LiAgScAlSe4 (I-4)

LiAgScAlSe4 was modelled from LiAgAl2Se4 (I-4; itself a constructed crystal) by replacing 50% of the Al by Sc in an ordered pattern.

Method
The geometry is from PBEsol (VASP, 520 eV cutoff) under symmetry constraints. Values from the hybrid HSE06 (VASP) and the machine-learned potential PET-OMAD-S follow a separate relaxation.

Computing times, on virtual CPUs of a shared Intel Xeon server
Method | k-points | One run
PBEsol (VASP) | 6×6×6 | not given
r2SCAN (GPAW) | 6×6×6 | 20 min on 8 CPUs
r2SCANh (VASP) | 3×3×3 | not given
HSE06 (VASP) | 3×3×3 | not given
PET-OMAD-S | n/a | under 1 s on 1 CPU
One run is the wall time to compute the 8-atom cell from scratch, at fixed geometry with those k-points, plus any analysis of its bands, orbitals and charges, which differs between methods. Semilocal runs correct the energies, forces and stresses of r2SCANh (VASP) and HSE06 (VASP) for a coarse k-mesh, and a single run's time leaves them out.

The HSE06 k-mesh is coarse, which can put its gap about 0.05 eV off.

Structure
The crystal is tetragonal (I-4). Its primitive cell in fractional coordinates:
a, b, c = 7.053, 7.053, 7.053 Å; α, β, γ = 130.55°, 130.55°, 72.53°
Li 0 0 0
Sc 0.5 0.5 0
Al 0.75 0.25 0.5
Se 0.3912 0.8966 0.0341
Se 0.1034 0.1375 0.4946
Se 0.8625 0.3572 0.9659
Se 0.6428 0.6088 0.5054
Ag 0.25 0.75 0.5

Li has 4 Se at 2.52 Å; Sc has 4 Se at 2.56 Å; Al has 4 Se at 2.40 Å.

Stability
At 0 K, PBEsol finds no imaginary vibration at the zone centre. Its PBEsol energy of mixing from LiAgAl2Se4 and LiAgSc2Se4 in the I-4 structure is +5 meV/atom.

Properties
Band gap (eV): PBEsol gives 1.97, HSE06 gives 3.10
Formation energy (eV/atom): PBEsol gives −0.982, HSE06 gives −1.204, PET-OMAD-S gives −0.986
Volume per atom (Å³): PBEsol gives 24.74, HSE06 gives 25.48, PET-OMAD-S gives 24.72
Bulk modulus (GPa): PBEsol gives 45, PET-OMAD-S gives 44
Harmonic-mean electron mass (m_e): PBEsol gives 0.765, HSE06 gives 0.749
Harmonic-mean hole mass (m_e): PBEsol gives 2.33, HSE06 gives 2.14

In PBEsol the gap is indirect; the valence edge is mainly Se p and Ag d; the conduction edge is mainly Sc d.